Relaxed structures from a DFT study of the etch step (*Si)2SiF2 + F(g) → (*Si)SiF3 + *Si• (F• breaking the Si-Si back bond; once the site has reacted with 1 F2) on Si(111), with one F on each top Si atom

They can include metastable forms and reference structures, such as a clean host or a free molecule. Learned potentials proposed many of the starting structures, and made any amorphous part.

A slab (F12H9Si54), relaxed in r2SCAN+rVV10 with the first 27 atoms held:
75
Lattice="11.531 0 0 -5.7655 9.9861 0 0 0 25" pbc="T T F"
H 1.922 1.11 6
H 5.765 1.11 6
H 9.609 1.11 6
H 0 4.438 6
H 3.844 4.438 6
H 7.687 4.438 6
H -1.922 7.767 6
H 1.922 7.767 6
H 5.766 7.767 6
Si 1.922 1.11 7.495
Si 5.765 1.11 7.495
Si 9.609 1.11 7.495
Si 0 4.438 7.495
Si 3.844 4.438 7.495
Si 7.687 4.438 7.495
Si -1.922 7.767 7.495
Si 1.922 7.767 7.495
Si 5.766 7.767 7.495
Si 0 0 8.28
Si 3.844 0 8.28
Si 7.687 0 8.28
Si -1.922 3.329 8.28
Si 1.922 3.329 8.28
Si 5.766 3.329 8.28
Si -3.844 6.657 8.28
Si 0 6.657 8.28
Si 3.844 6.657 8.28
Si 3.839 0.041 10.638
Si 7.709 0 10.628
Si -1.894 3.302 10.635
Si 1.93 3.337 10.649
Si 3.827 6.646 10.64
Si 7.647 6.638 10.626
Si -0.094 6.718 10.56
Si -5.747 9.975 10.629
Si 5.767 3.316 10.661
Si 1.793 5.616 11.262
Si 7.707 2.215 11.434
Si -1.947 5.54 11.36
Si -3.824 8.865 11.408
Si 0 8.905 11.392
Si 3.862 8.866 11.418
Si 0.036 2.196 11.456
Si 3.849 2.234 11.539
Si 5.747 5.527 11.491
F 3.2 4.754 13.462
Si 1.784 5.605 13.575
Si -1.798 5.577 13.679
Si 0.105 8.789 13.728
Si -3.754 8.955 13.733
Si 0.079 2.163 13.826
Si 7.781 2.198 13.792
Si 3.933 8.831 13.774
Si 3.994 2.082 13.936
Si 5.973 5.541 13.86
Si 0.032 4.413 14.52
Si 7.906 4.44 14.531
Si 2.022 7.707 14.525
Si -1.877 7.79 14.488
Si 5.93 0.97 14.572
Si 9.68 1.063 14.553
Si 5.897 7.807 14.558
Si 1.982 1.455 15.044
Si 4.565 4.106 15.132
F 3.442 4.943 15.898
F 1.894 0.291 16.148
F 1.983 2.688 16.098
F 8.048 4.477 16.124
F -0.065 4.555 16.106
F -1.882 7.74 16.086
F 1.975 7.689 16.12
F 5.999 0.826 16.163
F 9.653 1.049 16.153
F 5.867 7.825 16.155
F 5.457 3.562 16.336

A slab (F12H9Si54, net moment 1 μB), relaxed in r2SCAN+rVV10 with the first 27 atoms held:
75
Lattice="11.531 0 0 -5.7655 9.9861 0 0 0 25" pbc="T T F"
H 1.922 1.11 6
H 5.765 1.11 6
H 9.609 1.11 6
H 0 4.438 6
H 3.844 4.438 6
H 7.687 4.438 6
H -1.922 7.767 6
H 1.922 7.767 6
H 5.766 7.767 6
Si 1.922 1.11 7.495
Si 5.765 1.11 7.495
Si 9.609 1.11 7.495
Si 0 4.438 7.495
Si 3.844 4.438 7.495
Si 7.687 4.438 7.495
Si -1.922 7.767 7.495
Si 1.922 7.767 7.495
Si 5.766 7.767 7.495
Si 0 0 8.28
Si 3.844 0 8.28
Si 7.687 0 8.28
Si -1.922 3.329 8.28
Si 1.922 3.329 8.28
Si 5.766 3.329 8.28
Si -3.844 6.657 8.28
Si 0 6.657 8.28
Si 3.844 6.657 8.28
Si 5.763 3.323 10.644
Si 9.617 3.313 10.621
Si -0.05 6.676 10.594
Si 3.829 6.65 10.63
Si 7.682 6.663 10.603
Si 1.927 9.977 10.624
Si 5.766 9.979 10.63
Si 3.834 0.062 10.666
Si 1.929 3.336 10.654
Si 0.009 2.21 11.42
Si 7.695 2.208 11.403
Si -1.943 5.535 11.378
Si 5.774 5.548 11.385
Si 1.856 5.581 11.363
Si -3.838 8.871 11.405
Si -0.014 8.884 11.379
Si 3.845 8.864 11.417
Si 3.852 2.282 11.578
Si 7.729 2.139 13.748
Si -1.891 5.478 13.715
Si 5.938 5.525 13.686
Si 1.818 5.595 13.702
Si 0.003 8.771 13.712
Si 0.058 2.159 13.774
Si -3.856 8.762 13.75
Si 3.863 8.82 13.774
Si 3.911 2.074 14.016
F 3.278 4.905 13.995
Si 5.879 0.937 14.545
Si 9.66 1.054 14.526
Si 0.003 4.377 14.532
Si 7.749 4.351 14.509
Si -1.917 7.68 14.504
Si 5.759 7.665 14.535
Si 1.922 7.752 14.536
Si 1.921 0.954 14.556
Si 3.819 3.374 15.983
F 6.083 0.828 16.131
F 9.642 1.076 16.127
F -0.195 4.442 16.117
F 7.768 4.385 16.108
F -1.897 7.698 16.105
F 5.767 7.673 16.134
F 1.9 7.769 16.137
F 1.785 0.91 16.156
F 4.851 4.551 16.203
F 2.382 3.975 16.264
F 4.086 2.344 17.139

A slab (F12H9Si54, net moment 1 μB), relaxed in r2SCAN+rVV10 with the first 27 atoms held:
75
Lattice="11.531 0 0 -5.7655 9.9861 0 0 0 25" pbc="T T F"
H 1.922 1.11 6
H 5.765 1.11 6
H 9.609 1.11 6
H 0 4.438 6
H 3.844 4.438 6
H 7.687 4.438 6
H -1.922 7.767 6
H 1.922 7.767 6
H 5.766 7.767 6
Si 1.922 1.11 7.495
Si 5.765 1.11 7.495
Si 9.609 1.11 7.495
Si 0 4.438 7.495
Si 3.844 4.438 7.495
Si 7.687 4.438 7.495
Si -1.922 7.767 7.495
Si 1.922 7.767 7.495
Si 5.766 7.767 7.495
Si 0 0 8.28
Si 3.844 0 8.28
Si 7.687 0 8.28
Si -1.922 3.329 8.28
Si 1.922 3.329 8.28
Si 5.766 3.329 8.28
Si -3.844 6.657 8.28
Si 0 6.657 8.28
Si 3.844 6.657 8.28
Si 0.007 0.004 10.63
Si 3.836 0.005 10.603
Si 7.704 0.001 10.621
Si -1.912 3.33 10.624
Si 1.922 3.346 10.63
Si 5.769 3.334 10.644
Si -0.042 6.693 10.594
Si 3.841 6.648 10.655
Si 7.628 6.636 10.667
Si 0.013 2.226 11.417
Si 3.849 2.212 11.386
Si 7.701 2.218 11.403
Si -1.936 5.558 11.38
Si 1.86 5.59 11.362
Si -3.835 8.877 11.405
Si 0 8.903 11.379
Si 3.856 8.874 11.418
Si 5.715 5.509 11.579
Si 3.952 2.086 13.688
Si 7.778 2.223 13.749
Si -1.83 5.599 13.713
Si 1.828 5.616 13.701
Si 0.077 8.886 13.716
Si 0.061 2.231 13.774
Si -3.75 8.946 13.751
Si 3.926 8.858 13.771
F 3.158 4.701 13.99
Si 5.922 5.56 14.017
Si 5.871 1.102 14.51
Si 9.684 1.094 14.524
Si 2.011 1.167 14.533
Si 0.014 4.446 14.536
Si 7.892 4.426 14.545
Si -1.843 7.807 14.505
Si 1.978 7.798 14.531
Si 5.901 7.845 14.554
Si 4.753 4.99 15.986
F 5.854 1.068 16.108
F 9.657 1.096 16.125
F 2.006 1.157 16.132
F 8.087 4.304 16.131
F -0.013 4.458 16.136
F -1.85 7.78 16.105
F 1.826 7.936 16.116
F 4.26 3.505 16.21
F 5.868 7.989 16.153
F 3.509 5.928 16.268
F 5.779 5.284 17.139

A slab (F12H9Si54, net moment 1 μB), relaxed in r2SCAN+rVV10 with the first 27 atoms held:
75
Lattice="11.531 0 0 -5.7655 9.9861 0 0 0 25" pbc="T T F"
H 1.922 1.11 6
H 5.766 1.11 6
H 9.609 1.11 6
H 0 4.438 6
H 3.844 4.438 6
H 7.687 4.438 6
H -1.922 7.767 6
H 1.922 7.767 6
H 5.766 7.767 6
Si 1.922 1.11 7.495
Si 5.766 1.11 7.495
Si 9.609 1.11 7.495
Si 0 4.438 7.495
Si 3.844 4.438 7.495
Si 7.687 4.438 7.495
Si -1.922 7.767 7.495
Si 1.922 7.767 7.495
Si 5.766 7.767 7.495
Si 0 0 8.28
Si 3.844 0 8.28
Si 7.687 0 8.28
Si -1.922 3.329 8.28
Si 1.922 3.329 8.28
Si 5.766 3.329 8.28
Si -3.844 6.658 8.28
Si 0 6.658 8.28
Si 3.844 6.658 8.28
Si 0.006 0.004 10.63
Si 3.836 0.002 10.603
Si 7.704 0.001 10.621
Si -1.912 3.33 10.624
Si 1.921 3.345 10.63
Si 5.769 3.334 10.644
Si -0.042 6.692 10.594
Si 3.841 6.648 10.655
Si 7.628 6.635 10.666
Si 0.012 2.225 11.416
Si 3.848 2.212 11.385
Si 7.701 2.218 11.403
Si -1.936 5.557 11.379
Si 1.86 5.589 11.363
Si -3.836 8.875 11.405
Si 0 8.902 11.379
Si 3.856 8.873 11.42
Si 5.716 5.51 11.579
Si 3.949 2.08 13.687
Si 7.777 2.224 13.748
Si -1.828 5.599 13.713
Si 1.83 5.613 13.701
Si 0.077 8.885 13.715
Si 0.058 2.231 13.773
Si -3.749 8.945 13.75
Si 3.925 8.858 13.773
F 3.159 4.696 13.99
Si 5.925 5.563 14.016
Si 5.872 1.1 14.509
Si 9.682 1.095 14.525
Si 2.006 1.167 14.534
Si 0.015 4.445 14.536
Si 7.894 4.427 14.544
Si -1.843 7.807 14.504
Si 1.977 7.795 14.532
Si 5.901 7.847 14.556
Si 4.755 4.993 15.984
F 5.854 1.065 16.107
F 9.655 1.1 16.126
F 2.001 1.157 16.133
F 8.088 4.304 16.131
F -0.011 4.455 16.137
F -1.849 7.78 16.105
F 1.822 7.932 16.116
F 4.259 3.508 16.204
F 5.87 7.988 16.155
F 3.511 5.931 16.264
F 5.778 5.283 17.14

A slab (F12H9Si54, net moment 1 μB), relaxed in r2SCAN+rVV10 with the first 27 atoms held:
75
Lattice="11.531 0 0 -5.7655 9.9861 0 0 0 25" pbc="T T F"
H 1.922 1.11 6
H 5.765 1.11 6
H 9.609 1.11 6
H 0 4.438 6
H 3.844 4.438 6
H 7.687 4.438 6
H -1.922 7.767 6
H 1.922 7.767 6
H 5.766 7.767 6
Si 1.922 1.11 7.495
Si 5.765 1.11 7.495
Si 9.609 1.11 7.495
Si 0 4.438 7.495
Si 3.844 4.438 7.495
Si 7.687 4.438 7.495
Si -1.922 7.767 7.495
Si 1.922 7.767 7.495
Si 5.766 7.767 7.495
Si 0 0 8.28
Si 3.844 0 8.28
Si 7.687 0 8.28
Si -1.922 3.329 8.28
Si 1.922 3.329 8.28
Si 5.766 3.329 8.28
Si -3.844 6.657 8.28
Si 0 6.657 8.28
Si 3.844 6.657 8.28
Si 5.763 3.323 10.644
Si 9.616 3.313 10.621
Si 3.829 6.649 10.63
Si -0.052 6.675 10.594
Si 7.681 6.663 10.603
Si 1.926 9.976 10.624
Si 5.765 9.979 10.63
Si 3.832 0.063 10.666
Si 1.929 3.336 10.655
Si 0.009 2.21 11.42
Si 7.695 2.207 11.402
Si -1.945 5.535 11.379
Si 5.774 5.547 11.386
Si 1.855 5.581 11.363
Si -3.839 8.87 11.405
Si -0.015 8.884 11.378
Si 3.845 8.863 11.417
Si 3.853 2.282 11.579
Si 7.729 2.139 13.748
Si -1.893 5.477 13.716
Si 5.933 5.521 13.688
Si 1.815 5.596 13.702
Si 0.001 8.771 13.711
Si 0.058 2.158 13.774
Si -3.857 8.762 13.751
Si 3.863 8.819 13.774
Si 3.913 2.077 14.017
F 3.272 4.901 13.997
Si 5.88 0.937 14.544
Si 9.659 1.053 14.525
Si 0.001 4.376 14.533
Si 7.746 4.351 14.508
Si -1.918 7.679 14.504
Si 5.759 7.663 14.533
Si 1.921 7.752 14.536
Si 1.923 0.954 14.556
Si 3.818 3.375 15.984
F 6.084 0.825 16.13
F 9.641 1.075 16.126
F -0.196 4.442 16.118
F 7.766 4.381 16.107
F -1.896 7.699 16.105
F 5.766 7.673 16.132
F 1.898 7.77 16.136
F 1.788 0.909 16.155
F 4.843 4.557 16.207
F 2.376 3.967 16.266
F 4.089 2.345 17.139

A slab (F12H9Si54, net moment 1 μB), relaxed in r2SCAN+rVV10 with the first 27 atoms held:
75
Lattice="11.531 0 0 -5.7655 9.9861 0 0 0 25" pbc="T T F"
H 1.922 1.11 6
H 5.765 1.11 6
H 9.609 1.11 6
H 0 4.438 6
H 3.844 4.438 6
H 7.687 4.438 6
H -1.922 7.767 6
H 1.922 7.767 6
H 5.766 7.767 6
Si 1.922 1.11 7.495
Si 5.765 1.11 7.495
Si 9.609 1.11 7.495
Si 0 4.438 7.495
Si 3.844 4.438 7.495
Si 7.687 4.438 7.495
Si -1.922 7.767 7.495
Si 1.922 7.767 7.495
Si 5.766 7.767 7.495
Si 0 0 8.28
Si 3.844 0 8.28
Si 7.687 0 8.28
Si -1.922 3.329 8.28
Si 1.922 3.329 8.28
Si 5.766 3.329 8.28
Si -3.844 6.657 8.28
Si 0 6.657 8.28
Si 3.844 6.657 8.28
Si 5.763 3.323 10.644
Si 9.617 3.313 10.621
Si 3.829 6.65 10.63
Si -0.05 6.676 10.594
Si 7.682 6.663 10.603
Si 1.927 9.977 10.624
Si 5.766 9.979 10.63
Si 3.834 0.062 10.666
Si 1.929 3.336 10.654
Si 0.009 2.21 11.42
Si 7.695 2.208 11.403
Si -1.943 5.535 11.379
Si 5.774 5.548 11.384
Si 1.856 5.58 11.363
Si -3.838 8.871 11.405
Si -0.014 8.884 11.379
Si 3.845 8.864 11.417
Si 3.852 2.282 11.578
Si 7.728 2.139 13.748
Si -1.89 5.478 13.715
Si 5.939 5.525 13.686
Si 1.819 5.595 13.701
Si 0.003 8.771 13.713
Si 0.057 2.158 13.773
Si -3.856 8.762 13.751
Si 3.863 8.82 13.775
Si 3.911 2.074 14.016
F 3.28 4.905 13.993
Si 5.879 0.937 14.545
Si 9.659 1.054 14.526
Si 0.004 4.376 14.532
Si 7.749 4.351 14.51
Si -1.917 7.68 14.504
Si 5.759 7.665 14.535
Si 1.923 7.751 14.536
Si 1.921 0.954 14.556
Si 3.819 3.374 15.982
F 6.083 0.828 16.131
F 9.641 1.076 16.127
F -0.194 4.442 16.117
F 7.769 4.384 16.108
F -1.896 7.699 16.105
F 5.767 7.673 16.134
F 1.9 7.769 16.137
F 1.785 0.91 16.156
F 4.854 4.549 16.202
F 2.383 3.978 16.264
F 4.084 2.344 17.139
